Relaxed crystal structures

Ba4Mg (I4/mmm), relaxed in r2SCAN:
{"group": "I4/mmm", "cell": {"a": 4.406, "c": 29.776}, "sites": [["Ba", "4e", 0, 0, 0.1908], ["Ba", "4e", 0, 0, 0.4297], ["Mg", "2a", 0, 0, 0]]}

Ba4Mg (C2/m), relaxed in r2SCAN:
{"group": "C2/m", "cell": {"a": 15.9, "b": 4.789, "c": 16.642, "beta": 113.51}, "sites": [["Ba", "4i", 0.3723, 0, 0.3142], ["Ba", "4i", 0.1265, 0, 0.4565], ["Ba", "4i", 1.0032, 0, 0.1529], ["Ba", "4i", 0.6967, 0, 0.0812], ["Mg", "4i", 0.6821, 0, 0.3074]]}

Sr3MgSn3 (C2/m), relaxed in r2SCAN:
{"group": "C2/m", "cell": {"a": 12.215, "b": 5.042, "c": 15.927, "beta": 110.79}, "sites": [["Sr", "4i", 0.0231, 0, 0.3785], ["Sr", "4i", 0.0967, 0, 0.9215], ["Sr", "4i", 0.2406, 0, 0.2241], ["Mg", "4i", 0.2615, 0, 0.5922], ["Sn", "4i", 0.3718, 0, 0.4524], ["Sn", "4i", 0.3859, 0, 0.9241], ["Sn", "4i", 0.4613, 0, 0.766]]}

Ba3Hg8Sn3 (C2/m), relaxed in r2SCAN:
{"group": "C2/m", "cell": {"a": 18.375, "b": 5.227, "c": 10.107, "beta": 122.96}, "sites": [["Ba", "2a", 0, 0, 0], ["Ba", "4i", 0.3028, 0, 0.2982], ["Hg", "4i", 0.145, 0, 0.8695], ["Hg", "4i", 0.156, 0, 0.4359], ["Hg", "4i", 0.3416, 0, 0.9843], ["Hg", "4i", 0.4971, 0, 0.3114], ["Sn", "2c", 0, 0, 0.5], ["Sn", "4i", 0.3495, 0, 0.7126]]}

Ba3Hg8Sn3 (Immm), relaxed in r2SCAN:
{"group": "Immm", "cell": {"a": 5.025, "b": 10.912, "c": 14.787}, "sites": [["Ba", "2a", 0, 0, 0], ["Ba", "4i", 0, 0, 0.3076], ["Hg", "8l", 0, 0.277, 0.1423], ["Hg", "8l", 0, 0.3672, 0.3352], ["Sn", "2d", 0.5, 0, 0.5], ["Sn", "4h", 0, 0.2113, 0.5]]}

Sr3MgSn3 (Pmmn), relaxed in r2SCAN:
{"group": "Pmmn", "origin": 2, "cell": {"a": 4.945, "b": 4.654, "c": 20.023}, "sites": [["Sr", "2a", 0.25, 0.25, 0.8681], ["Sr", "2a", 0.25, 0.25, 0.2666], ["Sr", "2b", 0.25, 0.75, 0.4303], ["Mg", "2b", 0.25, 0.75, 0.0005], ["Sn", "2a", 0.25, 0.25, 0.0897], ["Sn", "2a", 0.25, 0.25, 0.6974], ["Sn", "2b", 0.25, 0.75, 0.6039]]}
